Relaxed structures from a DFT study of these cases:
- Mo in place of one Si atom in the top plane of the Si-terminated IrSi(011) surface; axes b < a < c
- Mo in place of one Si atom 1.5 Å below the Si-terminated IrSi(011) surface; axes b < a < c
- Mo in place of one Si atom 2.7 Å below the Si-terminated IrSi(011) surface; axes b < a < c
- Mo in place of one Si atom 4.5 Å below the Si-terminated IrSi(011) surface; axes b < a < c

They can include metastable forms, forms that only their symmetry keeps from distorting, and reference structures, such as a clean host or a free molecule. Many lattices were held, and may come from another functional. Learned potentials proposed many of the starting structures, and made any amorphous part.

A slab (32 Ir, 1 Mo and 31 Si atoms), relaxed in rev-vdW-DF2 with the first 20 atoms held:
64
Lattice="9.0045 0 0 -2.1388 8.7468 0 0 0 24.1" pbc="T T F"
Si 1.628 0.965 5.5
Si 7.384 2.563 5.5
Si 5.061 5.339 5.5
Si 1.812 6.936 5.5
Ir 3.87 0.513 6.288
Ir 8.356 0.492 6.288
Ir 2.784 4.865 6.288
Ir 7.303 4.887 6.288
Ir 0.675 2.987 6.55
Ir 5.194 3.008 6.55
Ir -0.377 7.381 6.55
Ir 4.108 7.36 6.55
Si 6.166 0.937 7.338
Si 2.918 2.535 7.338
Si 0.594 5.311 7.338
Si 6.351 6.908 7.338
Si 2.835 0.018 8.418
Si 8.591 1.615 8.418
Si 6.268 4.391 8.418
Si 3.02 5.989 8.418
Ir -0.479 3.928 9.246
Ir 4.001 3.91 9.238
Ir -1.573 8.284 9.231
Ir 2.954 8.305 9.238
Ir 1.892 2.021 9.465
Ir 6.412 2.06 9.461
Ir 0.841 6.43 9.465
Ir 5.327 6.399 9.467
Si 4.146 1.592 10.238
Si 1.806 4.347 10.238
Si 5.238 8.722 10.247
Si -1.432 5.962 10.251
Si 0.759 0.675 11.344
Si 7.433 3.456 11.343
Si 4.202 5.062 11.341
Si 1.865 7.834 11.337
Ir 0.674 3.002 12.114
Ir 5.164 2.99 12.148
Ir -0.406 7.363 12.147
Ir 4.105 7.386 12.121
Ir 3.045 1.11 12.314
Ir 7.576 1.12 12.347
Ir 1.999 5.511 12.332
Ir 6.481 5.481 12.347
Si 5.291 0.671 13.145
Si 2.951 3.425 13.133
Si -0.252 5.049 13.126
Si 6.39 7.795 13.183
Si -0.349 2.458 14.273
Si 5.425 4.131 14.32
Si 3.109 6.835 14.287
Si -0.087 8.465 14.307
Ir 6.367 1.976 14.979
Ir 1.948 2.122 15
Ir 5.417 6.439 15.039
Ir 0.853 6.227 15.051
Ir 4.246 0.134 15.198
Ir 8.849 0.194 15.243
Ir 7.701 4.52 15.163
Ir 3.187 4.576 15.2
Si 4.376 8.441 15.808
Si 4.192 2.497 15.875
Si -1.337 6.853 15.884
Mo 0.859 3.975 16.243

A slab (32 Ir, 1 Mo and 31 Si atoms), relaxed in rev-vdW-DF2 with the first 20 atoms held:
64
Lattice="9.0045 0 0 -2.1388 8.7468 0 0 0 24.1" pbc="T T F"
Si 1.628 0.965 5.5
Si 7.384 2.563 5.5
Si 5.061 5.339 5.5
Si 1.812 6.936 5.5
Ir 3.87 0.513 6.288
Ir 8.356 0.492 6.288
Ir 2.784 4.865 6.288
Ir 7.303 4.887 6.288
Ir 0.675 2.987 6.55
Ir 5.194 3.008 6.55
Ir -0.377 7.381 6.55
Ir 4.108 7.36 6.55
Si 6.166 0.937 7.338
Si 2.918 2.535 7.338
Si 0.594 5.311 7.338
Si 6.351 6.908 7.338
Si 2.835 0.018 8.418
Si 8.591 1.615 8.418
Si 6.268 4.391 8.418
Si 3.02 5.989 8.418
Ir -0.484 3.941 9.161
Ir 4.007 3.901 9.233
Ir 2.954 8.314 9.219
Ir -1.566 8.304 9.277
Ir 6.415 2.063 9.416
Ir 1.867 2.04 9.478
Ir 0.897 6.413 9.507
Ir 5.314 6.436 9.486
Si -1.389 5.975 10.142
Si 4.132 1.558 10.222
Si 1.773 4.295 10.255
Si 7.355 0.031 10.353
Si 7.585 3.399 11.308
Si 4.179 5.093 11.311
Si 0.799 0.743 11.379
Si 1.976 7.839 11.369
Ir 5.243 2.991 11.964
Ir -0.365 7.39 12.089
Ir 6.461 5.533 12.154
Ir 1.992 5.505 12.317
Ir 4.154 7.364 12.314
Ir 3.159 1.095 12.367
Ir 0.742 3.011 12.386
Ir 7.658 1.13 12.52
Si -0.408 5.123 13.108
Si 3.179 3.365 13.188
Si 6.491 7.774 13.156
Si 5.348 0.698 13.311
Si 5.864 4.023 14.038
Si 0.046 8.302 14.285
Si 3.097 6.552 14.429
Si -0.166 2.461 14.657
Mo 1.418 4.565 14.772
Ir 5.52 6.344 14.923
Ir 2.207 1.913 15.026
Ir 8.96 0.119 15.23
Ir 6.439 1.968 15.198
Ir 3.878 4.202 15.345
Ir 7.814 4.559 15.323
Ir 2.298 8.665 15.441
Si 4.564 8.326 15.801
Ir 0.721 6.667 15.9
Si -1.542 6.788 16.226
Si 4.228 2.105 16.282

A slab (32 Ir, 1 Mo and 31 Si atoms), relaxed in rev-vdW-DF2 with the first 20 atoms held:
64
Lattice="9.0045 0 0 -2.1388 8.7468 0 0 0 24.1" pbc="T T F"
Si 1.628 0.965 5.5
Si 7.384 2.563 5.5
Si 5.061 5.339 5.5
Si 1.812 6.936 5.5
Ir 3.87 0.513 6.288
Ir 8.356 0.492 6.288
Ir 2.784 4.865 6.288
Ir 7.303 4.887 6.288
Ir 0.675 2.987 6.55
Ir 5.194 3.008 6.55
Ir -0.377 7.381 6.55
Ir 4.108 7.36 6.55
Si 6.166 0.937 7.338
Si 2.918 2.535 7.338
Si 0.594 5.311 7.338
Si 6.351 6.908 7.338
Si 2.835 0.018 8.418
Si 8.591 1.615 8.418
Si 6.268 4.391 8.418
Si 3.02 5.989 8.418
Ir -0.477 3.93 9.226
Ir -1.569 8.277 9.234
Ir 2.949 8.314 9.202
Ir 4.002 3.926 9.258
Ir 6.42 2.063 9.449
Ir 0.842 6.435 9.425
Ir 1.901 2.049 9.468
Ir 5.306 6.415 9.456
Si 4.164 1.586 10.22
Si 7.553 5.918 10.204
Si 1.809 4.389 10.296
Si 5.225 8.724 10.264
Si 0.776 0.717 11.327
Si 1.961 7.803 11.335
Si 7.51 3.429 11.357
Si 4.245 5.042 11.377
Ir -0.388 7.376 11.932
Ir 5.225 2.974 12.135
Ir 0.725 2.991 12.155
Ir 4.149 7.336 12.211
Ir 3.093 1.104 12.303
Ir 7.606 1.092 12.37
Ir 6.577 5.464 12.351
Ir 2.042 5.482 12.462
Si 3.06 3.391 13.235
Si 6.46 7.764 13.188
Si 5.339 0.644 13.264
Si -0.209 5.021 13.271
Mo 0.197 8.117 14.247
Si -0.033 2.252 14.329
Si 5.794 3.933 14.325
Si 3.374 6.629 14.404
Ir 2.335 1.809 15.097
Ir 5.71 6.242 15.128
Ir 6.733 1.759 15.159
Ir 3.543 4.373 15.333
Ir -1.949 8.716 15.273
Ir -0.973 4.277 15.394
Ir 1.146 6.159 15.355
Ir 2.424 8.697 15.422
Si 4.569 2.328 15.918
Si 1.284 3.765 15.918
Si 4.699 8.238 15.907
Si -1.101 6.588 16.08

A slab (32 Ir, 1 Mo and 31 Si atoms), relaxed in rev-vdW-DF2 with the first 20 atoms held:
64
Lattice="9.0045 0 0 -2.1388 8.7468 0 0 0 24.1" pbc="T T F"
Si 1.628 0.965 5.5
Si 7.384 2.563 5.5
Si 5.061 5.339 5.5
Si 1.812 6.936 5.5
Ir 3.87 0.513 6.288
Ir 8.356 0.492 6.288
Ir 2.784 4.865 6.288
Ir 7.303 4.887 6.288
Ir 0.675 2.987 6.55
Ir 5.194 3.008 6.55
Ir -0.377 7.381 6.55
Ir 4.108 7.36 6.55
Si 6.166 0.937 7.338
Si 2.918 2.535 7.338
Si 0.594 5.311 7.338
Si 6.351 6.908 7.338
Si 2.835 0.018 8.418
Si 8.591 1.615 8.418
Si 6.268 4.391 8.418
Si 3.02 5.989 8.418
Ir -0.493 3.915 9.247
Ir 4.005 3.908 9.181
Ir -1.574 8.278 9.218
Ir 2.936 8.309 9.227
Ir 1.891 2.024 9.436
Ir 6.398 2.047 9.5
Ir 0.842 6.421 9.464
Ir 5.318 6.404 9.451
Si 1.823 4.329 10.198
Si 4.117 1.588 10.286
Si -1.437 5.954 10.284
Si 5.243 8.711 10.259
Si 0.828 0.613 11.345
Si 4.286 5.004 11.31
Si 7.475 3.413 11.367
Si 1.96 7.838 11.358
Ir 0.758 2.953 12.072
Ir -0.306 7.336 12.158
Ir 4.177 7.304 12.174
Ir 5.17 2.981 12.266
Ir 2.034 5.463 12.265
Ir 7.627 1.085 12.358
Ir 6.6 5.428 12.413
Ir 3.136 1.091 12.451
Si -0.174 4.974 13.226
Si 6.494 7.745 13.223
Si 5.409 0.581 13.273
Mo 3.007 3.503 13.411
Si -0.001 2.24 14.318
Si 5.761 3.891 14.443
Si 3.377 6.595 14.374
Si 0.184 8.262 14.372
Ir 6.718 1.735 15.127
Ir 1.138 6.089 15.095
Ir 5.675 6.207 15.164
Ir 2.267 1.822 15.284
Ir -1.006 4.278 15.328
Ir -2.035 8.722 15.323
Ir 2.41 8.65 15.355
Ir 3.567 4.359 15.587
Si -1.062 6.626 15.878
Si 4.673 8.204 15.915
Si 4.567 2.224 16.003
Si 1.213 3.825 15.994

A slab (32 Ir, 1 Mo and 31 Si atoms), relaxed in rev-vdW-DF2 with the first 20 atoms held:
64
Lattice="9.0045 0 0 -2.1388 8.7468 0 0 0 24.1" pbc="T T F"
Si 1.628 0.965 5.5
Si 7.384 2.563 5.5
Si 5.061 5.339 5.5
Si 1.812 6.936 5.5
Ir 3.87 0.513 6.288
Ir 8.356 0.492 6.288
Ir 2.784 4.865 6.288
Ir 7.303 4.887 6.288
Ir 0.675 2.987 6.55
Ir 5.194 3.008 6.55
Ir -0.377 7.381 6.55
Ir 4.108 7.36 6.55
Si 6.166 0.937 7.338
Si 2.918 2.535 7.338
Si 0.594 5.311 7.338
Si 6.351 6.908 7.338
Si 2.835 0.018 8.418
Si 8.591 1.615 8.418
Si 6.268 4.391 8.418
Si 3.02 5.989 8.418
Ir -1.596 8.302 9.095
Ir -0.496 3.92 9.214
Ir 3.998 3.922 9.219
Ir 2.917 8.291 9.249
Ir 1.868 2.046 9.437
Ir 6.382 2.044 9.448
Ir 0.801 6.44 9.472
Ir 5.343 6.4 9.451
Si 1.842 4.374 10.323
Si -1.428 5.91 10.343
Si 5.229 8.714 10.294
Si 4.115 1.561 10.389
Mo 1.113 0.296 11.337
Si 7.758 3.243 11.378
Si 4.51 4.792 11.402
Si 2.174 7.59 11.414
Ir 1.013 2.728 12.251
Ir 5.539 2.724 12.322
Ir 4.409 7.121 12.256
Ir 7.985 0.83 12.435
Ir -0.012 7.095 12.447
Ir 2.327 5.212 12.496
Ir 6.835 5.255 12.508
Ir 3.391 0.865 12.605
Si 5.669 0.398 13.257
Si 3.315 3.202 13.335
Si 0.058 4.735 13.3
Si 6.692 7.531 13.392
Si 3.475 6.537 14.441
Si 0.071 2.171 14.461
Si 5.841 3.865 14.467
Si 0.247 8.235 14.56
Ir 6.783 1.684 15.042
Ir 1.189 6.063 15.129
Ir 2.355 1.802 15.217
Ir 5.781 6.16 15.222
Ir 2.506 8.612 15.333
Ir -0.921 4.216 15.373
Ir 3.634 4.3 15.416
Ir -1.959 8.675 15.456
Si 4.629 2.204 15.966
Si 1.335 3.798 15.993
Si -0.979 6.561 16.013
Si 4.742 8.169 15.968
